Relaxed structures from a DFT study of an adatom of W on the Se face on free-standing monolayer WSSe (Janus 2H)

They can include metastable forms and reference structures, such as a clean host or a free molecule. Learned potentials proposed many of the starting structures, and made any amorphous part.

A slab (S36Se36W37, charge -1, net moment 5 μB), relaxed in HSE06:
109
Lattice="19.3317 0 0 -9.6658 16.7417 0 0 0 19" pbc="T T F"
W 8.081 13.935 7.07
Se 6.339 12.95 8.48
Se 8.065 15.937 8.479
Se 8.058 10.21 8.637
Se 9.795 12.948 8.565
Se -8.035 15.82 8.637
Se 0.007 1.891 8.663
Se 3.23 1.868 8.685
Se 6.448 1.861 8.703
Se 9.665 1.861 8.71
Se 12.881 1.867 8.706
Se 16.089 1.852 8.703
Se 8.057 4.647 8.703
Se 11.278 4.648 8.709
Se 14.498 4.649 8.706
Se -1.618 4.654 8.696
Se 1.61 4.659 8.693
Se 4.833 4.651 8.697
Se -3.22 7.439 8.706
Se -0.003 7.443 8.699
Se 3.214 7.438 8.693
Se 6.441 7.43 8.685
Se 9.672 7.429 8.691
Se 12.897 7.43 8.703
Se -4.821 10.224 8.699
Se -1.608 10.23 8.706
Se 1.605 10.236 8.696
Se 4.809 10.21 8.664
Se 11.302 10.2 8.673
Se -6.404 13.015 8.673
Se -3.208 13.019 8.703
Se 0.001 13.023 8.706
Se 3.218 13.043 8.703
Se -4.819 15.812 8.691
Se -1.608 15.812 8.709
Se 1.602 15.814 8.706
Se 4.809 15.825 8.651
W 8.064 13.946 10.211
W 0.01 0.001 10.32
W 9.664 11.139 10.338
W 6.448 11.152 10.32
W -8.036 13.964 10.338
W 3.221 -0.001 10.367
W 6.443 0.001 10.395
W 9.662 0.003 10.404
W 12.884 0.002 10.389
W -1.608 2.783 10.375
W 1.612 2.792 10.376
W 4.833 2.792 10.389
W 8.054 2.791 10.4
W 11.273 2.792 10.404
W 14.494 2.794 10.401
W -3.223 5.579 10.399
W -0.002 5.581 10.39
W 3.221 5.581 10.389
W 6.442 5.58 10.39
W 9.665 5.581 10.396
W 12.89 5.579 10.402
W -4.831 8.369 10.398
W -1.609 8.37 10.398
W 1.61 8.373 10.39
W 4.832 8.369 10.376
W 8.055 8.372 10.368
W 11.281 8.364 10.386
W -6.442 11.16 10.375
W -3.219 11.16 10.398
W 0.001 11.163 10.399
W 3.229 11.162 10.375
W -4.825 13.951 10.386
W -1.608 13.951 10.402
W 1.605 13.953 10.401
W 4.835 14.012 10.385
W 6.392 16.709 10.385
S 6.497 13.047 11.798
S 9.63 13.043 11.798
S 8.06 15.753 11.797
S -0.001 1.834 11.883
S 16.116 1.838 11.904
S 3.215 1.853 11.904
S 6.438 1.861 11.921
S 9.662 1.863 11.93
S 12.887 1.859 11.925
S -1.608 4.637 11.913
S 1.609 4.645 11.911
S 14.502 4.65 11.93
S 4.83 4.652 11.916
S 8.051 4.655 11.921
S 11.274 4.655 11.927
S -3.22 7.439 11.925
S 0.004 7.438 11.92
S 3.226 7.445 11.911
S 12.886 7.443 11.923
S 6.447 7.451 11.904
S 9.659 7.451 11.909
S -4.841 10.236 11.916
S -1.609 10.23 11.925
S 1.624 10.235 11.914
S 4.855 10.246 11.884
S 8.048 10.249 11.869
S 11.263 10.24 11.894
S -6.458 13.029 11.894
S -3.225 13.021 11.923
S 0.002 13.019 11.93
S 3.244 13.027 11.904
S -8.074 15.809 11.869
S -4.845 15.813 11.909
S -1.616 15.812 11.927
S 1.612 15.813 11.925
S 4.819 15.819 11.929

A slab (S36Se36W37, charge -1, net moment 3 μB), relaxed in HSE06:
109
Lattice="19.3317 0 0 -9.6658 16.7417 0 0 0 19" pbc="T T F"
W 9.667 16.58 7.192
Se -0.001 1.951 8.348
Se -7.765 15.726 8.281
Se 7.768 15.73 8.279
Se 9.666 13.013 8.445
Se 3.262 1.877 8.494
Se 16.07 1.877 8.498
Se -1.627 4.654 8.538
Se 1.626 4.655 8.536
Se 8.044 10.221 8.529
Se 11.287 10.221 8.53
Se -6.401 12.987 8.514
Se 6.403 12.988 8.514
Se -4.766 15.822 8.55
Se 6.47 1.862 8.57
Se 9.666 1.859 8.588
Se 12.863 1.862 8.572
Se 4.847 4.66 8.555
Se 8.06 4.65 8.573
Se 11.272 4.65 8.574
Se 14.485 4.66 8.557
Se -3.22 7.442 8.557
Se 0 7.439 8.554
Se 3.22 7.442 8.556
Se 6.442 7.44 8.559
Se 9.666 7.437 8.557
Se 12.89 7.44 8.56
Se -4.816 10.221 8.553
Se -1.605 10.229 8.567
Se 1.605 10.229 8.566
Se 4.816 10.222 8.552
Se -3.2 13.018 8.562
Se 0 13.02 8.58
Se 3.201 13.019 8.562
Se -1.594 15.811 8.585
Se 1.595 15.812 8.585
Se 4.769 15.824 8.553
W 9.665 16.697 10.029
W 8.06 13.949 10.144
W 11.273 13.948 10.143
W 3.263 0.043 10.208
W 16.071 0.043 10.211
W 1.658 2.763 10.2
W 4.841 2.793 10.238
W 14.49 2.794 10.24
W 17.674 2.763 10.204
W -3.224 5.58 10.245
W 0 5.564 10.228
W 3.224 5.58 10.243
W 8.056 8.378 10.242
W 11.276 8.378 10.243
W -6.438 11.156 10.229
W 6.438 11.156 10.229
W 9.665 11.176 10.193
W -4.828 13.952 10.23
W 4.829 13.952 10.23
W 6.463 0.003 10.272
W 9.666 0 10.286
W 12.868 0.003 10.273
W 8.059 2.797 10.274
W 11.272 2.798 10.275
W 6.448 5.587 10.258
W 9.666 5.588 10.264
W 12.884 5.587 10.259
W -4.83 8.37 10.253
W -1.61 8.365 10.254
W 1.61 8.365 10.253
W 4.83 8.37 10.251
W -3.218 11.158 10.256
W 0 11.155 10.266
W 3.219 11.158 10.256
W -1.608 13.948 10.274
W 1.608 13.948 10.274
S 0.001 1.77 11.62
S -8.098 15.837 11.618
S 8.099 15.836 11.621
S -1.606 4.615 11.745
S 1.607 4.614 11.744
S 8.068 10.256 11.746
S 11.263 10.256 11.746
S -6.477 13.042 11.724
S 6.478 13.042 11.724
S 9.666 13.059 11.681
S 3.222 1.861 11.75
S 6.438 1.869 11.791
S 9.665 1.868 11.806
S 12.893 1.869 11.792
S 16.11 1.861 11.753
S 4.829 4.65 11.773
S 8.054 4.664 11.793
S 11.277 4.664 11.794
S 14.502 4.651 11.775
S -3.22 7.433 11.779
S 0.001 7.416 11.77
S 3.22 7.433 11.777
S 6.447 7.452 11.777
S 9.666 7.46 11.776
S 12.884 7.453 11.778
S -4.84 10.235 11.774
S -1.613 10.221 11.786
S 1.614 10.221 11.786
S 4.84 10.235 11.773
S -3.237 13.02 11.781
S 0 13.011 11.799
S 3.237 13.02 11.781
S -4.846 15.812 11.765
S -1.611 15.806 11.808
S 1.611 15.805 11.808
S 4.846 15.811 11.766

A slab (S36Se36W37, charge -1, net moment 1 μB), relaxed in HSE06:
109
Lattice="19.3317 0 0 -9.6658 16.7417 0 0 0 19" pbc="T T F"
W -9.665 16.74 7.225
Se -0.023 2.104 8.238
Se 7.831 15.71 8.239
Se -7.844 15.691 8.279
Se 3.24 1.869 8.465
Se 6.46 1.859 8.537
Se 12.865 1.863 8.539
Se 16.077 1.879 8.463
Se -1.641 4.683 8.523
Se 1.633 4.674 8.524
Se 4.84 4.664 8.536
Se 14.485 4.669 8.539
Se -0.001 7.449 8.544
Se 3.223 7.45 8.547
Se 4.825 10.226 8.547
Se 8.047 10.218 8.536
Se 11.286 10.217 8.537
Se -6.423 12.984 8.524
Se -3.21 13.015 8.547
Se 3.214 13.018 8.544
Se 6.434 12.991 8.524
Se 9.667 13.001 8.464
Se -4.79 15.812 8.524
Se 4.789 15.822 8.523
Se 9.664 1.859 8.554
Se 8.056 4.653 8.551
Se 11.271 4.654 8.553
Se 6.442 7.442 8.551
Se 9.665 7.438 8.551
Se 12.887 7.443 8.554
Se -3.225 7.452 8.55
Se -4.823 10.224 8.551
Se -1.608 10.232 8.555
Se 1.609 10.232 8.554
Se 0.001 13.018 8.555
Se -1.6 15.807 8.551
Se 1.599 15.809 8.55
W -9.656 16.734 9.984
W 3.241 0.036 10.177
W 6.454 0 10.236
W 9.665 -0.001 10.249
W 12.875 0.003 10.236
W 16.088 0.057 10.177
W 1.654 2.772 10.179
W 4.831 2.788 10.206
W 8.054 2.792 10.243
W 11.271 2.794 10.245
W 14.492 2.794 10.211
W 17.66 2.781 10.177
W -0.002 5.573 10.215
W 3.225 5.587 10.233
W 6.444 5.581 10.241
W 9.663 5.582 10.247
W 12.881 5.584 10.244
W 16.101 5.59 10.236
W -4.832 8.372 10.249
W -1.611 8.371 10.245
W 1.611 8.371 10.244
W 4.831 8.372 10.245
W 8.054 8.37 10.241
W 11.274 8.371 10.243
W -6.438 11.152 10.236
W -3.22 11.16 10.247
W 0.001 11.161 10.25
W 3.222 11.161 10.244
W 6.44 11.155 10.233
W 9.667 11.164 10.206
W 8.092 13.924 10.179
W 11.255 13.917 10.177
W -4.833 13.952 10.219
W -1.609 13.95 10.247
W 1.611 13.951 10.245
W 4.838 13.957 10.215
S -0.009 1.783 11.584
S -8.116 15.847 11.597
S 8.117 15.857 11.586
S 3.214 1.855 11.72
S 16.107 1.862 11.725
S -1.609 4.624 11.732
S 1.604 4.62 11.729
S -6.462 13.037 11.735
S 6.467 13.043 11.729
S 9.667 13.031 11.72
S -4.855 15.82 11.735
S 4.857 15.823 11.732
S 6.43 1.863 11.755
S 9.662 1.862 11.772
S 12.894 1.864 11.758
S 4.827 4.638 11.753
S 14.498 4.643 11.758
S 8.05 4.651 11.771
S 11.274 4.652 11.773
S -3.22 7.439 11.773
S 0 7.422 11.759
S 3.219 7.436 11.77
S 6.443 7.441 11.769
S 9.663 7.445 11.771
S 12.884 7.443 11.772
S -4.834 10.234 11.773
S -1.61 10.229 11.775
S 1.614 10.23 11.773
S 4.835 10.236 11.77
S 8.063 10.242 11.753
S 11.267 10.242 11.755
S -3.233 13.028 11.764
S 0.002 13.021 11.775
S 3.238 13.03 11.76
S -1.614 15.811 11.773
S 1.614 15.811 11.773

A slab (S36Se36W37, charge -1, net moment 5 μB), relaxed in HSE06:
109
Lattice="19.3317 0 0 -9.6658 16.7417 0 0 0 19" pbc="T T F"
W 17.722 0.929 6.742
Se -0.022 1.847 8.958
Se 16.132 1.847 8.958
Se 3.22 1.869 9.029
Se 6.444 1.862 9.034
Se 9.667 1.862 9.034
Se 12.891 1.869 9.029
Se 1.617 4.644 9.029
Se 14.493 4.644 9.029
Se -1.611 4.66 9.01
Se 4.834 4.651 9.039
Se 8.055 4.653 9.037
Se 11.276 4.651 9.039
Se -3.223 7.438 9.032
Se 0.002 7.438 9.032
Se 3.223 7.44 9.034
Se 6.446 7.439 9.037
Se 9.664 7.439 9.037
Se 12.887 7.44 9.034
Se -4.834 10.23 9.033
Se -1.611 10.232 9.028
Se 1.613 10.23 9.033
Se 4.835 10.231 9.034
Se 8.055 10.23 9.039
Se 11.276 10.231 9.034
Se -6.447 13.021 9.032
Se -3.221 13.021 9.028
Se -0.001 13.021 9.028
Se 3.226 13.021 9.032
Se 6.453 13.019 9.03
Se 9.658 13.019 9.03
Se -8.047 15.807 9.01
Se -4.834 15.815 9.032
Se -1.611 15.814 9.033
Se 1.613 15.815 9.032
Se 4.825 15.807 9.01
Se 8.055 15.837 8.958
W 3.217 0.008 10.719
W 6.443 0 10.726
W 9.667 0 10.726
W 12.893 0.008 10.719
W 16.121 0.006 10.685
W 19.321 0.006 10.685
W 1.607 2.788 10.736
W 4.835 2.79 10.729
W 8.055 2.79 10.73
W 11.275 2.79 10.729
W 14.503 2.788 10.736
W 17.721 2.777 10.684
W 0.004 5.572 10.719
W 3.223 5.582 10.729
W 6.445 5.581 10.732
W 9.665 5.581 10.732
W 12.888 5.582 10.729
W 16.106 5.572 10.719
W -4.832 8.37 10.726
W -1.611 8.372 10.722
W 1.611 8.37 10.726
W 4.833 8.371 10.73
W 8.055 8.37 10.732
W 11.277 8.371 10.73
W -6.444 11.162 10.726
W -3.221 11.161 10.724
W 0 11.161 10.724
W 3.223 11.162 10.726
W 6.443 11.16 10.729
W 9.667 11.16 10.729
W -4.831 13.951 10.722
W -1.611 13.951 10.724
W 1.61 13.951 10.722
W 4.843 13.952 10.719
W 8.055 13.957 10.736
W 11.268 13.952 10.719
S -0.016 1.851 12.232
S 16.126 1.851 12.232
S -1.611 4.634 12.231
S -3.219 7.434 12.246
S -0.003 7.434 12.246
S -6.448 13.028 12.246
S 3.227 13.027 12.246
S -8.069 15.82 12.231
S -4.84 15.813 12.246
S 1.619 15.813 12.246
S 4.848 15.82 12.231
S 8.055 15.83 12.232
S 3.218 1.861 12.252
S 6.444 1.858 12.255
S 9.666 1.858 12.255
S 12.892 1.861 12.252
S 1.61 4.647 12.252
S 4.832 4.65 12.255
S 8.055 4.649 12.258
S 11.278 4.65 12.255
S 14.5 4.647 12.252
S 3.22 7.442 12.255
S 6.443 7.441 12.258
S 9.667 7.441 12.258
S 12.89 7.442 12.255
S -4.831 10.232 12.251
S -1.611 10.231 12.25
S 1.61 10.232 12.251
S 4.831 10.232 12.255
S 8.055 10.232 12.255
S 11.279 10.232 12.255
S -3.222 13.021 12.25
S 0 13.021 12.25
S 6.447 13.024 12.252
S 9.664 13.024 12.252
S -1.611 15.81 12.251

A slab (S36Se36W37, charge -1, net moment 3 μB), relaxed in HSE06:
109
Lattice="19.3317 0 0 -9.6658 16.7417 0 0 0 19" pbc="T T F"
W 8.055 13.953 7.12
Se 6.308 12.939 8.317
Se 9.794 12.933 8.456
Se 8.044 15.969 8.455
Se 0.009 1.899 8.614
Se 3.229 1.87 8.631
Se 6.448 1.861 8.65
Se 12.88 1.872 8.65
Se 16.088 1.875 8.643
Se -1.615 4.66 8.647
Se 1.614 4.663 8.645
Se 3.223 7.441 8.648
Se 6.442 7.429 8.647
Se -4.826 10.221 8.647
Se 1.617 10.233 8.644
Se 4.847 10.213 8.638
Se 8.061 10.203 8.587
Se 11.278 10.203 8.643
Se -6.405 13.008 8.613
Se -3.209 13.015 8.644
Se 0.002 13.02 8.647
Se 3.215 13.041 8.637
Se -8.041 15.819 8.575
Se -4.82 15.811 8.631
Se 1.6 15.814 8.645
Se 4.813 15.83 8.585
Se 9.665 1.862 8.656
Se 8.057 4.647 8.656
Se 4.834 4.652 8.651
Se 11.278 4.65 8.661
Se 14.496 4.657 8.657
Se -3.22 7.441 8.657
Se 0.002 7.445 8.651
Se 9.673 7.427 8.651
Se 12.892 7.434 8.657
Se -1.606 10.229 8.651
Se -1.608 15.811 8.65
W 8.052 13.95 10.124
W 0.014 0.003 10.267
W 9.663 0.001 10.346
W 12.886 0.002 10.326
W -1.609 2.788 10.323
W 1.613 2.794 10.326
W 4.832 2.788 10.338
W 8.053 2.788 10.349
W 14.493 2.798 10.346
W -3.222 5.581 10.349
W 0.001 5.583 10.342
W 3.222 5.583 10.344
W 6.444 5.575 10.347
W -4.831 8.369 10.349
W -1.607 8.372 10.347
W 1.615 8.374 10.341
W 4.835 8.365 10.34
W 8.056 8.367 10.328
W 11.282 8.361 10.347
W 6.503 11.136 10.308
W 9.626 11.122 10.317
W -6.444 11.162 10.323
W -3.219 11.159 10.341
W 0.006 11.162 10.341
W 3.239 11.17 10.32
W -4.828 13.95 10.325
W -1.608 13.949 10.342
W -8.045 13.96 10.267
W 1.608 13.954 10.339
W 4.843 14.014 10.306
W -6.448 16.738 10.306
W -3.224 16.74 10.338
W 6.391 16.726 10.317
W 11.273 2.79 10.351
W 9.665 5.576 10.351
W 12.89 5.581 10.355
S 6.509 13.058 11.73
S 9.608 13.053 11.727
S 8.054 15.745 11.727
S -0.002 1.834 11.832
S 3.214 1.845 11.85
S 16.114 1.842 11.85
S 4.858 10.25 11.84
S -6.467 13.031 11.831
S 3.253 13.033 11.838
S -8.075 15.799 11.806
S -4.849 15.81 11.849
S 6.437 1.855 11.868
S 9.663 1.857 11.876
S 12.888 1.854 11.868
S -1.607 4.639 11.864
S 1.61 4.645 11.864
S 4.829 4.645 11.869
S 8.052 4.647 11.877
S 11.276 4.649 11.879
S 14.503 4.65 11.88
S -3.217 7.443 11.875
S 0.006 7.443 11.87
S 3.224 7.445 11.87
S 6.447 7.442 11.865
S 9.662 7.442 11.869
S 12.891 7.443 11.88
S -4.84 10.239 11.864
S -1.606 10.234 11.87
S 1.632 10.242 11.857
S 8.052 10.223 11.858
S 11.264 10.242 11.85
S -3.226 13.022 11.863
S 0.006 13.02 11.869
S -1.616 15.809 11.868
S 1.615 15.812 11.864
S 4.825 15.811 11.856

A slab (S36Se36W37, charge -2, net moment 4 μB), relaxed in r2SCAN+rVV10:
109
Lattice="19.4011 0 0 -9.7005 16.8018 0 0 0 19" pbc="T T F"
W 9.703 16.768 7.11
Se -0.003 2.01 8.309
Se -7.941 15.783 8.403
Se 7.946 15.788 8.405
Se 3.255 1.878 8.582
Se 16.147 1.879 8.582
Se -1.632 4.667 8.638
Se 1.632 4.666 8.638
Se 4.856 4.675 8.648
Se 14.546 4.675 8.649
Se 0 7.466 8.647
Se 3.231 7.468 8.65
Se -4.838 10.26 8.646
Se 4.839 10.26 8.645
Se 8.079 10.258 8.631
Se 11.323 10.258 8.632
Se -6.434 13.04 8.607
Se 6.437 13.041 8.607
Se -3.221 13.07 8.647
Se 3.223 13.07 8.647
Se 9.701 13.054 8.563
Se -4.831 15.885 8.645
Se 4.834 15.887 8.645
Se 6.479 1.869 8.653
Se 9.701 1.869 8.665
Se 12.923 1.869 8.653
Se 8.087 4.668 8.66
Se 11.316 4.668 8.661
Se -3.23 7.468 8.651
Se 6.466 7.466 8.653
Se 9.701 7.464 8.654
Se 12.937 7.466 8.653
Se -1.612 10.268 8.652
Se 1.613 10.268 8.652
Se 0.001 13.069 8.659
Se -1.61 15.87 8.659
Se 1.611 15.87 8.659
W 9.702 16.796 10.13
W 3.238 0.058 10.322
W 16.165 0.06 10.323
W 1.661 2.768 10.31
W 4.851 2.801 10.333
W 14.552 2.801 10.334
W 17.74 2.768 10.31
W -3.234 5.604 10.347
W 0.001 5.589 10.329
W 3.235 5.604 10.346
W -4.846 8.401 10.35
W -1.614 8.401 10.349
W 1.615 8.401 10.348
W 4.847 8.401 10.349
W 8.083 8.404 10.344
W 11.319 8.404 10.345
W -6.463 11.2 10.33
W -3.229 11.203 10.347
W 3.23 11.203 10.346
W 6.464 11.2 10.329
W 9.701 11.211 10.31
W -4.852 14.002 10.325
W 4.854 14.002 10.325
W 8.089 13.991 10.26
W 11.315 13.99 10.26
W 6.477 0.001 10.354
W 9.701 -0.001 10.362
W 12.926 0.001 10.354
W 8.086 2.804 10.359
W 11.317 2.804 10.36
W 6.469 5.604 10.353
W 9.701 5.604 10.357
W 12.933 5.605 10.354
W 0.001 11.2 10.353
W -1.615 14.002 10.355
W 1.616 14.002 10.355
S 0.001 1.793 11.732
S -8.137 15.896 11.73
S 8.139 15.897 11.73
S 1.611 4.637 11.85
S -6.489 13.087 11.836
S 6.491 13.087 11.835
S 9.701 13.097 11.807
S 3.235 1.874 11.863
S 6.459 1.87 11.879
S 9.701 1.869 11.89
S 12.943 1.87 11.88
S 16.168 1.875 11.865
S -1.609 4.638 11.851
S 4.846 4.664 11.874
S 8.083 4.672 11.887
S 11.319 4.672 11.888
S 14.556 4.664 11.874
S -3.229 7.467 11.88
S 0.001 7.452 11.871
S 3.23 7.466 11.879
S 6.467 7.475 11.879
S 9.701 7.478 11.878
S 12.934 7.475 11.879
S -4.853 10.275 11.872
S -1.617 10.267 11.881
S 1.618 10.267 11.881
S 4.854 10.275 11.871
S 8.092 10.286 11.857
S 11.31 10.286 11.857
S -3.245 13.073 11.873
S 0.001 13.066 11.885
S 3.247 13.073 11.873
S -4.873 15.875 11.855
S -1.618 15.866 11.89
S 1.62 15.866 11.89
S 4.875 15.875 11.855

A slab (S36Se36W37, charge -2, net moment 2 μB), relaxed in r2SCAN+rVV10:
109
Lattice="19.4011 0 0 -9.7005 16.8018 0 0 0 19" pbc="T T F"
W 0.007 0.009 7.135
Se -0.018 2.052 8.314
Se -7.936 15.759 8.312
Se 7.929 15.776 8.261
Se 3.247 1.874 8.544
Se 16.146 1.884 8.543
Se 9.705 13.038 8.544
Se 6.476 1.865 8.621
Se 9.7 1.866 8.636
Se 12.921 1.87 8.623
Se -1.637 4.688 8.609
Se 1.631 4.681 8.61
Se 4.854 4.676 8.621
Se 8.085 4.667 8.636
Se 11.314 4.669 8.638
Se 14.543 4.68 8.623
Se -3.234 7.476 8.633
Se 0.001 7.475 8.626
Se 3.234 7.475 8.63
Se 6.466 7.467 8.636
Se 9.701 7.463 8.638
Se 12.935 7.468 8.638
Se -4.843 10.263 8.633
Se -1.613 10.27 8.634
Se 1.618 10.271 8.634
Se 4.848 10.265 8.631
Se 8.08 10.254 8.624
Se 11.325 10.253 8.624
Se -6.461 13.04 8.61
Se 6.476 13.046 8.613
Se -3.228 13.065 8.626
Se 0.003 13.068 8.633
Se 3.236 13.069 8.625
Se -4.832 15.874 8.61
Se -1.61 15.865 8.63
Se 1.614 15.867 8.63
Se 4.837 15.886 8.613
W 19.398 0.001 10.053
W 3.226 0.046 10.271
W 12.93 0.002 10.323
W 16.176 0.07 10.277
W 1.652 2.772 10.271
W 4.843 2.796 10.298
W 8.082 2.799 10.33
W 11.315 2.801 10.332
W 14.553 2.803 10.302
W 17.732 2.782 10.273
W -3.237 5.608 10.324
W -0.001 5.595 10.304
W 3.234 5.605 10.321
W 6.466 5.599 10.33
W 9.699 5.599 10.336
W 12.932 5.602 10.333
W -4.847 8.402 10.335
W -1.614 8.404 10.331
W 1.617 8.403 10.329
W 4.848 8.402 10.333
W 8.084 8.397 10.332
W 11.318 8.397 10.333
W -6.463 11.194 10.324
W -3.23 11.202 10.331
W 0.003 11.203 10.332
W 3.236 11.204 10.329
W 6.467 11.196 10.324
W 9.703 11.2 10.303
W -4.857 14.003 10.304
W -1.615 14 10.329
W 1.621 14.002 10.328
W 4.867 14.01 10.302
W 8.15 13.971 10.278
W 11.273 13.962 10.275
W -3.23 16.8 10.321
W 0.001 16.799 10.332
S -0.008 1.782 11.684
S -8.163 15.903 11.682
S 8.159 15.911 11.681
S 3.223 1.861 11.817
S 6.451 1.865 11.845
S 12.945 1.868 11.849
S 16.169 1.869 11.826
S -1.611 4.64 11.825
S 1.608 4.633 11.82
S 4.841 4.654 11.846
S 8.09 10.274 11.85
S -6.488 13.086 11.826
S 3.255 13.08 11.847
S 6.498 13.092 11.821
S 9.703 13.065 11.828
S -4.885 15.878 11.821
S 4.888 15.883 11.82
S 9.698 1.865 11.861
S 8.079 4.663 11.863
S 11.318 4.665 11.864
S 14.555 4.66 11.85
S -3.228 7.466 11.862
S 0.002 7.453 11.851
S 3.229 7.464 11.859
S 6.464 7.466 11.861
S 9.7 7.467 11.865
S 12.936 7.468 11.864
S -4.849 10.273 11.862
S -1.614 10.27 11.862
S 1.62 10.27 11.861
S 4.853 10.274 11.86
S 11.314 10.274 11.851
S -3.245 13.077 11.851
S 0.004 13.07 11.86
S -1.622 15.867 11.859
S 1.624 15.867 11.86

A slab (S36Se36W37, charge -2, net moment 6 μB), relaxed in r2SCAN+rVV10:
109
Lattice="19.4011 0 0 -9.7005 16.8018 0 0 0 19" pbc="T T F"
W 17.79 0.935 6.802
Se -0.012 1.857 8.894
Se 16.186 1.857 8.89
Se -1.614 4.676 8.943
Se -8.073 15.862 8.944
Se 4.847 15.864 8.944
Se 8.087 15.887 8.889
Se 3.237 1.874 8.962
Se 6.471 1.868 8.97
Se 9.703 1.868 8.969
Se 12.937 1.875 8.962
Se 1.627 4.663 8.961
Se 4.856 4.668 8.975
Se 8.087 4.67 8.971
Se 11.318 4.668 8.975
Se 14.546 4.663 8.961
Se -3.232 7.465 8.968
Se 0.005 7.465 8.966
Se 3.239 7.467 8.97
Se 6.473 7.465 8.971
Se 9.701 7.465 8.972
Se 12.935 7.467 8.969
Se -4.848 10.267 8.97
Se -1.613 10.27 8.962
Se 1.621 10.266 8.97
Se 4.854 10.266 8.969
Se 8.087 10.265 8.975
Se 11.32 10.266 8.969
Se -6.467 13.068 8.968
Se -3.228 13.067 8.962
Se 0.002 13.067 8.963
Se 3.24 13.068 8.966
Se 6.478 13.064 8.963
Se 9.697 13.062 8.96
Se -4.849 15.87 8.966
Se -1.613 15.87 8.97
Se 1.622 15.871 8.966
W 16.183 0.006 10.62
W 19.392 0.002 10.622
W 17.783 2.789 10.622
W 3.232 0.008 10.656
W 6.467 -0.002 10.663
W 9.708 0 10.664
W 12.942 0.008 10.655
W 1.621 2.8 10.669
W 4.854 2.798 10.667
W 8.088 2.803 10.669
W 11.317 2.798 10.666
W 14.559 2.8 10.669
W 0.008 5.591 10.654
W 3.235 5.601 10.667
W 6.474 5.602 10.669
W 9.7 5.6 10.67
W 12.939 5.603 10.667
W 16.164 5.589 10.654
W -4.849 8.399 10.665
W -1.611 8.405 10.661
W 1.618 8.398 10.663
W 4.857 8.4 10.668
W 8.085 8.397 10.671
W 11.32 8.4 10.667
W -6.467 11.2 10.665
W -3.226 11.203 10.66
W 0 11.201 10.662
W 3.239 11.203 10.665
W 6.467 11.199 10.666
W 9.708 11.201 10.667
W -4.842 14.001 10.661
W -1.615 13.998 10.662
W 1.619 14.001 10.659
W 4.864 14.002 10.655
W 8.09 14.005 10.67
W 11.307 14.001 10.654
S -0.01 1.859 12.163
S 3.232 1.868 12.191
S 6.47 1.863 12.193
S 9.704 1.864 12.195
S 12.941 1.87 12.189
S 16.184 1.857 12.167
S -1.614 4.651 12.168
S 1.618 4.662 12.19
S 4.853 4.666 12.192
S 8.086 4.667 12.198
S 11.321 4.665 12.192
S 14.555 4.662 12.191
S -3.227 7.458 12.183
S 0.001 7.459 12.185
S 3.234 7.469 12.193
S 6.469 7.466 12.198
S 9.705 7.467 12.197
S 12.938 7.468 12.195
S -4.844 10.269 12.188
S -1.614 10.268 12.191
S 1.619 10.267 12.188
S 4.852 10.268 12.195
S 8.087 10.27 12.192
S 11.322 10.267 12.195
S -6.47 13.076 12.183
S -3.23 13.067 12.191
S 0.005 13.068 12.189
S 3.242 13.076 12.185
S 6.475 13.07 12.189
S 9.7 13.07 12.192
S -8.095 15.875 12.169
S -4.855 15.869 12.185
S -1.614 15.867 12.188
S 1.629 15.869 12.185
S 4.869 15.877 12.168
S 8.086 15.884 12.168

A slab (S36Se36W37), relaxed in r2SCAN+rVV10:
109
Lattice="19.4011 0 0 -9.7005 16.8018 0 0 0 19" pbc="T T F"
Se 8.084 15.482 6.754
Se -0.039 1.817 8.842
Se 16.207 1.817 8.842
W 8.085 16.568 8.772
Se 3.239 1.839 8.908
Se 12.93 1.839 8.909
Se 6.468 1.861 8.893
Se 9.701 1.861 8.894
Se 1.622 4.629 8.88
Se 14.547 4.629 8.88
Se -1.616 4.653 8.87
Se 4.855 4.659 8.873
Se 8.085 4.667 8.872
Se 11.314 4.659 8.873
Se -3.237 7.454 8.861
Se 0.005 7.454 8.861
Se 3.241 7.469 8.861
Se 6.471 7.482 8.86
Se 9.698 7.482 8.859
Se 12.928 7.469 8.861
Se -4.853 10.27 8.869
Se -1.616 10.264 8.87
Se 1.62 10.27 8.869
Se 4.864 10.303 8.868
Se 8.084 10.313 8.862
Se 11.305 10.303 8.868
Se -6.471 13.08 8.897
Se -3.234 13.07 8.889
Se 0.002 13.07 8.889
Se 3.239 13.08 8.898
Se 6.499 13.165 8.892
Se 9.67 13.165 8.891
Se -4.859 15.868 8.913
Se -1.616 15.867 8.897
Se 1.627 15.868 8.913
Se -8.095 15.864 8.956
Se 4.863 15.864 8.956
W 6.472 -0.002 10.598
W 9.697 -0.002 10.598
W 1.612 2.766 10.6
W 4.853 2.803 10.589
W 8.084 2.808 10.583
W 11.316 2.803 10.589
W 14.557 2.766 10.6
W 17.785 2.793 10.59
W 0.003 5.585 10.561
W 3.239 5.6 10.563
W 6.47 5.612 10.563
W 9.699 5.612 10.563
W 12.93 5.6 10.563
W 16.166 5.585 10.561
W -1.616 8.387 10.558
W 1.62 8.394 10.558
W 4.857 8.417 10.556
W 8.084 8.426 10.554
W 11.312 8.417 10.556
W 14.549 8.394 10.558
W -6.467 11.201 10.574
W -3.232 11.191 10.573
W 0 11.191 10.573
W 3.235 11.201 10.574
W 6.482 11.243 10.568
W 9.687 11.243 10.568
W -8.08 13.996 10.617
W -4.844 13.993 10.599
W -1.616 13.994 10.59
W 1.612 13.993 10.599
W 4.848 13.996 10.617
W 8.084 14.186 10.565
W -6.458 16.797 10.635
W 3.225 16.797 10.635
W 0.054 0.006 10.742
W 16.115 0.006 10.742
S 3.239 1.883 12.138
S 6.472 1.876 12.119
S 9.697 1.876 12.119
S 12.929 1.883 12.138
S -1.616 4.673 12.095
S 1.629 4.661 12.097
S 4.856 4.685 12.1
S 8.084 4.687 12.099
S 11.313 4.685 12.1
S 14.54 4.661 12.097
S -3.237 7.456 12.086
S 0.004 7.456 12.086
S 3.243 7.473 12.086
S 6.472 7.487 12.085
S 9.697 7.487 12.085
S 12.926 7.473 12.086
S -1.616 10.247 12.097
S -4.851 10.252 12.096
S 1.618 10.252 12.097
S 4.866 10.283 12.092
S 8.085 10.291 12.09
S 11.302 10.283 12.092
S -6.456 13.043 12.126
S -3.227 13.047 12.118
S -0.006 13.047 12.118
S 3.224 13.043 12.126
S 6.515 13.113 12.097
S 9.654 13.113 12.097
S -4.826 15.857 12.138
S -1.616 15.861 12.125
S 1.594 15.857 12.139
S -0.004 1.921 12.173
S 16.173 1.921 12.173
S -8.016 15.808 12.212
S 4.784 15.808 12.212
S 8.085 15.912 12.246
